Relaxed point defects in BS (R3m)

Each is one defect in a periodic cell, named by the atoms that it adds and removes. Nearby atoms may have rearranged, and its site needn't be the most stable one. Unless it was free, the lattice is the bulk crystal's, which may come from another functional.

One interstitial H atom (B32HS32, charge -1), loosely relaxed in r2SCAN+rVV10:
65
Lattice="6.0703 -3.5047 -6.8969 0 7.0094 -6.8969 6.0703 3.5047 6.8969" pbc="T T T"
B 6.055 3.516 -13.751
B 6.062 3.521 -12.027
S 6.057 1.757 -11.19
S 4.542 4.388 -11.192
S 7.574 4.391 -11.19
S 6.065 0.005 -7.692
S 4.542 2.635 -7.701
S 7.581 2.627 -7.688
S 6.061 5.246 -7.723
S 3.016 5.261 -7.703
S 9.093 5.261 -7.702
B 4.541 -0.864 -6.859
B 3.024 1.758 -6.862
B 1.504 4.389 -6.858
B 4.543 4.391 -6.861
B 7.573 4.386 -6.857
B 10.606 4.384 -6.853
B 6.048 6.996 -6.861
B 9.093 7.017 -6.858
B 7.587 -0.856 -6.825
B 9.091 1.741 -6.825
B 6.057 1.76 -6.848
B 4.539 -0.854 -5.137
B 7.594 -0.826 -5.094
B 9.072 1.711 -5.096
B 3.024 1.758 -5.138
B 6.056 1.761 -5.123
B 1.508 4.388 -5.135
B 4.54 4.392 -5.136
B 7.564 4.382 -5.136
B 10.608 4.375 -5.131
B 3.019 7.033 -5.149
B 6.045 6.969 -5.122
B 9.097 7.015 -5.134
S 3.054 0.011 -4.281
S 6.029 0 -4.292
S 1.5 2.631 -4.301
S 4.53 2.642 -4.294
S 10.609 2.623 -4.295
S 7.568 2.656 -4.294
S 6.063 5.236 -4.276
S 3.021 5.274 -4.3
S 9.092 5.259 -4.296
S 4.532 7.884 -4.308
S 7.586 7.886 -4.289
S 8.967 0.069 -4.153
S 4.53 0.845 -0.878
S 6.087 3.541 -0.883
S 1.497 0.895 -0.796
S 7.575 0.881 -0.795
S 10.612 0.883 -0.806
S 3.005 3.517 -0.816
S 9.112 3.516 -0.824
S 4.528 6.136 -0.799
S 7.577 6.147 -0.811
S 6.054 8.768 -0.804
B 4.553 2.634 -0.074
B 3.016 0.013 0.025
B 7.584 2.652 0.033
B 6.056 5.268 0.022
H 5.99 1.81 1.01
B 5.026 2.362 1.496
B 6.052 5.26 1.745
B 7.606 2.665 1.767
S 6.081 3.521 2.587

One interstitial H atom (B64HS64, charge +1), loosely relaxed in r2SCAN+rVV10:
129
Lattice="10.623 -0.8762 -6.8969 -4.5527 9.6379 -6.8969 -1.5176 11.3902 6.8969" pbc="T T T"
B 6.074 8.764 -13.764
B 6.071 8.763 -12.04
S 6.076 7.01 -11.191
S 4.554 9.642 -11.192
S 7.585 2.634 -7.719
S 3.035 5.258 -7.715
S 6.068 5.26 -7.72
S 1.517 7.887 -7.714
S 4.553 7.889 -7.72
S 7.586 7.888 -7.722
S -0.002 10.514 -7.715
S 3.035 10.516 -7.72
S 6.073 10.514 -7.722
S 1.517 13.141 -7.715
S 4.557 13.141 -7.718
S 3.037 15.76 -7.721
S 4.561 18.4 -7.722
B 9.103 1.769 -6.87
B 4.553 4.386 -6.872
B 7.585 4.388 -6.872
B 0.004 7.008 -6.869
B 3.038 7.013 -6.874
B 6.07 7.012 -6.878
B -1.516 9.636 -6.868
B 1.519 9.64 -6.872
B 4.555 9.642 -6.877
B 7.591 9.64 -6.877
B -0.003 12.266 -6.869
B 3.039 12.267 -6.872
B 6.076 12.264 -6.873
B 1.518 14.887 -6.867
B 4.568 14.887 -6.87
B 3.108 17.48 -6.861
B 6.069 7.009 -5.154
B 4.551 9.642 -5.154
B 7.594 9.64 -5.154
B 6.067 1.762 -5.145
B 9.104 1.759 -5.145
B 1.521 4.381 -5.146
B 4.55 4.385 -5.148
B 7.585 4.387 -5.147
B -3.026 7.008 -5.143
B 0.005 7.006 -5.144
B 3.031 7.008 -5.147
B -1.517 9.638 -5.144
B 1.517 9.637 -5.147
B -3.04 12.267 -5.144
B -0.001 12.266 -5.145
B 3.038 12.268 -5.147
B 6.076 12.272 -5.146
B -1.522 14.89 -5.144
B 1.518 14.892 -5.143
B 4.56 14.892 -5.144
B -0.015 17.514 -5.131
B 3.05 17.514 -5.131
S 6.065 0.006 -4.297
S 4.549 2.634 -4.299
S 7.585 2.633 -4.302
S 0.004 5.254 -4.297
S 3.035 5.259 -4.297
S 6.067 5.261 -4.303
S 9.101 5.259 -4.299
S -1.512 7.885 -4.298
S 1.519 7.886 -4.297
S 4.554 7.889 -4.312
S 7.584 7.887 -4.312
S -3.037 10.514 -4.298
S 0.001 10.513 -4.299
S 3.035 10.514 -4.304
S 6.072 10.511 -4.312
S -4.557 13.145 -4.299
S -1.52 13.139 -4.299
S 1.519 13.14 -4.299
S 4.556 13.14 -4.299
S -3.038 15.771 -4.302
S -0.001 15.764 -4.294
S 3.037 15.763 -4.294
S 6.074 15.769 -4.302
S 1.517 18.399 -4.311
H 6.067 8.762 -2.003
S 1.515 0.874 -0.817
S -0.003 3.507 -0.82
S 3.029 3.501 -0.819
S -1.521 6.134 -0.818
S 1.512 6.132 -0.82
S 4.549 6.122 -0.823
S -0.002 8.761 -0.821
S 3.025 8.765 -0.825
S -1.514 11.39 -0.824
S 1.518 11.389 -0.82
S 4.543 11.399 -0.826
S 7.594 11.398 -0.825
S -3.031 14.018 -0.819
S 0.003 14.017 -0.82
S 3.033 14.023 -0.821
S -4.547 16.645 -0.822
S -1.515 16.646 -0.818
S -3.033 19.274 -0.82
S 6.069 8.762 -0.626
B 1.512 2.628 0.029
B 3.021 5.248 0.028
B -0.005 5.26 0.027
B 4.479 7.843 0.035
B -1.521 7.888 0.023
B 1.504 7.88 0.027
B -0.001 10.514 0.025
B 3.03 10.519 0.029
B 6.069 10.601 0.033
B -1.514 13.141 0.025
B 1.519 13.144 0.027
B 4.551 13.16 0.027
B -3.029 15.769 0.028
B 0.002 15.77 0.026
B -4.538 18.392 0.029
B -1.515 7.883 1.75
B 0.001 10.513 1.75
B -1.513 13.144 1.75
B -0.004 5.259 1.752
B 1.512 7.884 1.752
B 3.032 10.517 1.753
B 6.069 10.531 1.763
B 1.518 13.145 1.751
B -3.028 15.77 1.753
S -0.004 8.762 2.598
S 3.028 8.764 2.602
S -1.517 11.391 2.594
S 1.515 11.391 2.599
S -3.031 14.017 2.599
S 0.001 14.019 2.6

One interstitial H atom (B64HS64, atomic moments summing to 0.6 μB), loosely relaxed in r2SCAN+rVV10:
129
Lattice="10.623 -0.8762 -6.8969 -4.5527 9.6379 -6.8969 -1.5176 11.3902 6.8969" pbc="T T T"
B 6.066 8.764 -13.767
B 6.066 8.765 -12.043
S 6.069 7.012 -11.198
S 4.549 9.64 -11.198
S 7.584 2.628 -7.715
S 3.036 5.252 -7.714
S 6.067 5.256 -7.714
S 1.52 7.87 -7.715
S 4.55 7.883 -7.714
S 7.586 7.885 -7.714
S -0.015 10.48 -7.748
S 3.03 10.514 -7.713
S 6.068 10.513 -7.714
S 4.565 13.144 -7.717
S 1.539 13.171 -7.748
S 3.037 15.778 -7.716
S 4.551 18.402 -7.716
B 9.102 1.755 -6.871
B 4.553 4.377 -6.87
B 7.587 4.381 -6.871
B -0.001 7.005 -6.87
B 3.037 7.002 -6.87
B 6.07 7.01 -6.871
B -1.53 9.631 -6.871
B 1.51 9.627 -6.875
B 4.552 9.637 -6.87
B 7.587 9.638 -6.87
B 0.087 12.215 -6.897
B 3.042 12.277 -6.876
B 6.076 12.267 -6.87
B 1.516 14.911 -6.872
B 4.555 14.897 -6.87
B 3.037 17.53 -6.87
H 1.038 11.67 -6.002
B 6.071 1.752 -5.147
B 9.102 1.755 -5.147
B 1.518 4.379 -5.145
B 4.553 4.377 -5.146
B 7.587 4.382 -5.147
B -3.038 7.007 -5.146
B -0.001 7.005 -5.145
B 3.038 7.002 -5.145
B 6.07 7.01 -5.146
B -1.531 9.632 -5.145
B 1.511 9.626 -5.139
B 4.553 9.637 -5.145
B 7.587 9.638 -5.145
B 0.099 12.209 -5.128
B -3.032 12.273 -5.144
B 3.043 12.278 -5.138
B 6.077 12.267 -5.146
B -1.521 14.889 -5.144
B 1.515 14.911 -5.146
B 4.556 14.897 -5.146
B -0.004 17.53 -5.146
B 3.038 17.53 -5.146
S 6.068 -0.001 -4.302
S 4.554 2.625 -4.302
S 7.584 2.629 -4.302
S -0.002 5.253 -4.301
S 3.037 5.252 -4.301
S 6.068 5.256 -4.302
S 9.102 5.257 -4.303
S -1.523 7.879 -4.3
S 1.521 7.87 -4.3
S 4.551 7.883 -4.301
S 7.586 7.885 -4.303
S -3.041 10.515 -4.303
S -0.014 10.479 -4.269
S 3.031 10.514 -4.301
S 6.069 10.514 -4.301
S -4.558 13.142 -4.302
S 4.566 13.144 -4.298
S -1.536 13.152 -4.297
S 1.541 13.172 -4.269
S -3.038 15.774 -4.303
S -0.005 15.777 -4.304
S 3.037 15.778 -4.302
S 6.068 15.771 -4.301
S 1.516 18.401 -4.301
S 1.511 0.876 -0.816
S -0.004 3.504 -0.817
S 3.018 3.513 -0.823
S -1.521 6.133 -0.817
S 1.515 6.135 -0.816
S 4.547 6.139 -0.814
S -0.004 8.763 -0.817
S 3.03 8.764 -0.818
S 6.068 8.763 -0.818
S -1.52 11.391 -0.817
S 1.514 11.39 -0.818
S 4.55 11.389 -0.818
S 7.584 11.391 -0.819
S -3.034 14.017 -0.817
S 0 14.017 -0.817
S 3.035 14.016 -0.818
S -4.555 16.647 -0.818
S -1.52 16.644 -0.817
S -3.041 19.269 -0.819
B 1.52 2.634 0.025
B -0.001 5.258 0.027
B 3.032 5.252 0.025
B -1.518 7.886 0.026
B 1.514 7.888 0.027
B 4.549 7.892 0.026
B -0.002 10.516 0.026
B 3.034 10.516 0.026
B 6.069 10.516 0.026
B -1.516 13.144 0.027
B 1.518 13.143 0.026
B 4.553 13.142 0.026
B -3.036 15.77 0.027
B 0.001 15.769 0.027
B -4.555 18.397 0.027
B -0.001 5.258 1.752
B -1.518 7.886 1.751
B 1.514 7.888 1.75
B -0.002 10.516 1.751
B 3.034 10.516 1.75
B 6.069 10.516 1.751
B -1.516 13.144 1.751
B 1.518 13.143 1.751
B -3.035 15.769 1.752
S -0.003 8.763 2.594
S 3.03 8.764 2.595
S -1.52 11.391 2.595
S 1.515 11.39 2.594
S -3.033 14.016 2.596
S 0.001 14.016 2.595
